Trigonal RaVF6 from first principles

RaVF6 was built from RaMoF6 (R-3m; itself a constructed crystal) by replacing Mo by V.

Method
Structure relaxed by r2SCAN in the program VASP. Also run on that structure: the hybrid HSE06 (VASP). Relaxed separately: PBEsol (VASP).

Computing times, on virtual CPUs of a shared Intel Xeon server
Method | k-points | One run
r2SCAN (VASP) | 8×8×8 | 4.5 min on 6 CPUs
PBEsol (VASP) | 8×8×8 | 5.3 min on 2 CPUs
LAK (VASP) | 8×8×8 | 9.2 min on 4 CPUs
LMBJ (VASP) | 8×8×8 | 22 min on 2 CPUs
revM06 (VASP) | 4×4×4 | 13 min on 16 CPUs
HSE06 (VASP) | 4×4×4 | 11 min on 16 CPUs
One run is the wall time to compute the 8-atom cell from scratch, at fixed geometry with those k-points, plus any analysis of its bands, orbitals and charges, which differs between methods.

Spin-orbit coupling is left out of the properties listed below, though the crystal holds Ra. Bulk RaVF6 was computed with parallel spins. At its relaxed geometry under PBEsol, one antiparallel start ends within 15 meV per magnetic atom, so the true order is left open.

Structure
data_RaVF6
_symmetry_space_group_name_H-M 'R-3m'
_symmetry_Int_Tables_number 166
_cell_length_a 7.524
_cell_length_b 7.524
_cell_length_c 7.262
_cell_angle_alpha 90
_cell_angle_beta 90
_cell_angle_gamma 120
loop_
_atom_site_label
_atom_site_fract_x
_atom_site_fract_y
_atom_site_fract_z
F1 0.2181 0.4363 0.0176
V1 0 0 0.5
Ra1 0 0 0

V has 6 F at 1.85 Å.

Properties
Band gap (eV): r2SCAN gives 0.72, HSE06 gives 3.24, PBEsol gives 0.00
Formation energy (eV/atom): r2SCAN gives −3.621, PBEsol gives −3.297
Spin moment per atom (μB): r2SCAN gives 0.12, HSE06 gives 0.12, PBEsol gives 0.13
Volume per atom (Å³): r2SCAN gives 14.84, PBEsol gives 14.60

In r2SCAN the valence edge is mainly V d and F p; the conduction edge is mainly V d. revM06 typically makes a semiconductor's gap 1.3 eV too wide. The hybrid revM06 in the program VASP disagrees on the band gap, giving 6.02 eV. The Bethe-Salpeter method HSE06+BSE in the program VASP has no result, as its attraction between an electron and a hole came out nearly as large as the gap, or larger.